Relaxed structures: I41/amd YSi2(101) on I-42m Cu2ZnGeS4(110)

4 cells of YSi2(101) on 3 of Cu2ZnGeS4(110), with [11-1] along [1-10]; the film is strained by +3.8% and −4.8% in the plane and +1.3% along its normal. The learned potential PET-MAD placed the film on the substrate, for up to three pairs of terminations. DFT then relaxed up to 6 Å on each side of the interface, with the rest of the substrate held and the rest of the film rigid, and the same atoms of each slab alone.

The strained slab of I41/amd YSi2(101) alone (64 Si and 32 Y atoms), relaxed in r2SCAN+rVV10:
96
Lattice="4.2816 6.0871 0 -15.1217 6.0871 0 0 0 28" pbc="T T F"
Si -3.924 1.777 6.652
Si -6.634 4.821 6.652
Si 3.068 4.821 6.652
Si -9.344 7.865 6.652
Si -1.669 1.03 6.948
Si -4.379 4.073 6.948
Si -7.09 7.117 6.948
Si -9.8 10.161 6.948
Si 0.074 2.463 7.54
Si -12.337 5.507 7.54
Si -2.636 5.507 7.54
Si -5.346 8.55 7.54
Y -9.364 5.331 8.251
Y 0.337 5.33 8.251
Y -12.074 8.374 8.251
Y -2.373 8.374 8.251
Y -2.587 2.896 9.243
Y -5.297 5.939 9.243
Y -8.007 8.983 9.243
Y -10.717 12.026 9.243
Si 0.407 2.758 9.843
Si -12.004 5.801 9.843
Si -2.303 5.801 9.843
Si -5.013 8.845 9.843
Si -7.521 4.137 10.471
Si 2.181 4.137 10.471
Si -10.231 7.18 10.471
Si -0.529 7.18 10.471
Si -5.362 3.336 10.776
Si -8.072 6.38 10.776
Si 1.629 6.38 10.776
Si -10.782 9.423 10.776
Si -0.874 1.653 11.453
Si -3.584 4.697 11.453
Si -6.294 7.74 11.453
Si -9.004 10.784 11.453
Y -10.204 4.604 12.103
Y -0.502 4.604 12.103
Y -12.914 7.647 12.103
Y -3.212 7.647 12.103
Y -3.491 2.154 13.054
Y -6.201 5.197 13.054
Y 3.5 5.197 13.054
Y -8.911 8.241 13.054
Si -0.372 2.056 13.698
Si -3.082 5.099 13.698
Si -5.792 8.143 13.698
Si -8.502 11.186 13.698
Si -8.322 3.467 14.347
Si 1.38 3.467 14.347
Si -11.032 6.511 14.347
Si -1.33 6.511 14.347
Si -6.137 2.663 14.675
Si -8.847 5.707 14.675
Si 0.855 5.707 14.675
Si -11.557 8.75 14.675
Si -1.678 1.038 15.321
Si -4.388 4.081 15.321
Si -7.098 7.125 15.321
Si -9.808 10.168 15.321
Y -1.273 3.98 15.967
Y -13.684 7.023 15.967
Y -3.983 7.023 15.967
Y -6.693 10.067 15.967
Y -6.999 4.531 16.887
Y 2.703 4.531 16.887
Y -9.709 7.575 16.887
Y -0.008 7.575 16.887
Si -1.159 1.408 17.535
Si -3.869 4.452 17.535
Si -6.579 7.495 17.535
Si -9.289 10.539 17.535
Si 0.58 2.784 18.234
Si -11.831 5.828 18.234
Si -2.13 5.828 18.234
Si -4.84 8.871 18.234
Si -9.648 5.015 18.528
Si 0.054 5.015 18.528
Si -12.358 8.058 18.528
Si -2.656 8.058 18.528
Si -5.172 3.38 19.119
Si -7.882 6.424 19.119
Si 1.819 6.424 19.119
Si -10.592 9.467 19.119
Y -2.179 3.228 19.747
Y -14.59 6.271 19.747
Y -4.889 6.271 19.747
Y -7.599 9.315 19.747
Y -7.628 3.962 20.618
Y 2.074 3.962 20.618
Y -10.338 7.005 20.618
Y -0.636 7.005 20.618
Si -4.731 3.759 21.348
Si -7.441 6.803 21.348
Si 2.261 6.803 21.348
Si -10.151 9.846 21.348
